MnAlBSnO6 (R3)

This crystal was derived from HgB2SnO6 (R-3; itself a constructed crystal) by replacing 50% of the B by Al in an ordered pattern, then replacing Hg by Mn.

Method
PBEsol: plane-wave DFT (GPAW), gave the structure
HSE06: hybrid DFT (VASP), at the PBEsol geometry
PET-OMat-S: machine-learned potential, relaxed for itself

Computing times, on virtual CPUs of a shared Intel Xeon server
Method | k-points | One run
PBEsol (GPAW) | 7×7×7 | 3.3 min on 8 CPUs
r2SCAN (VASP) | 7×7×7 | not given
TASK (VASP) | 7×7×7 | not given
r2SCANh (VASP) | 3×3×3 | not given
HSE06 (VASP) | 3×3×3 | not given
PET-OMat-S | n/a | under 1 s on 1 CPU
PBEsol+DMFT (w2dynamics) | 8×8×8 | not given
One run is the wall time to compute the 10-atom cell from scratch, at fixed geometry with those k-points, plus any analysis of its bands, orbitals and charges, which differs between methods. Semilocal runs correct the energies, forces and stresses of r2SCANh (VASP) and HSE06 (VASP) for a coarse k-mesh, and a single run's time leaves them out. DMFT's k-points and times are for primitive cells, which can have fewer atoms, and one run covers its bands and all the iterations of its loop.

A machine-learned potential finds that this structure, once disturbed, distorts and gains at least 49 meV per atom. The formation energy's elemental references include antiferromagnetic fcc Mn. The HSE06 k-mesh is coarse, which can put its gap about 0.05 eV off. The spins were started parallel, and another order may lie lower.

Properties
Method | Band gap (eV) | Formation energy (eV/atom) | Spin moment per atom (μB) | Volume per atom (Å³)
PBEsol | 0.31 | −1.983 | 0.50 | 10.31
HSE06 | 2.70 | n/a | 0.50 | n/a
PET-OMat-S | n/a | n/a | n/a | 10.75

In PBEsol the valence edge is mainly Mn d and O p; the conduction edge is mainly O s and Sn s. In VASP, PBEsol gives a band gap of 0.41 eV. Dynamical mean-field theory (PBEsol+DMFT in w2dynamics; U = 6.8 eV and J = 0.76 eV on Mn d; a static U of 8 eV on O p) describes the paramagnet at 600 K. Such results depend on U and J, and a gap is typically 0.6 eV off. The paramagnet is an insulator, whose states are 62% Mn d just below the gap and 2% just above. It has a gap of about 2.9 eV and unscreened d moments of up to 4.8 μB.

Stability
At 0 K, PET-OMat-S finds it unstable against strain.

Structure
The crystal is trigonal (R3). Its primitive cell in JSON:
{"lattice_angstrom": [[4.9256, 0.0, 0.0], [-2.4628, -4.2657, 0.0], [0.0, 2.8438, -4.9075]], "species": ["Al", "B", "O", "O", "O", "O", "O", "O", "Sn", "Mn"], "fractional": [[0.2993, 0.5986, 0.8979], [0.7415, 0.4831, 0.2246], [0.5732, 0.5022, 0.7365], [0.4871, 0.5388, 0.216], [0.2343, 0.8075, 0.7365], [0.6772, 0.1643, 0.216], [0.929, 0.1633, 0.7365], [0.0517, 0.7289, 0.216], [0.5101, 0.0203, 0.5304], [0.9965, 0.993, 0.9895]]}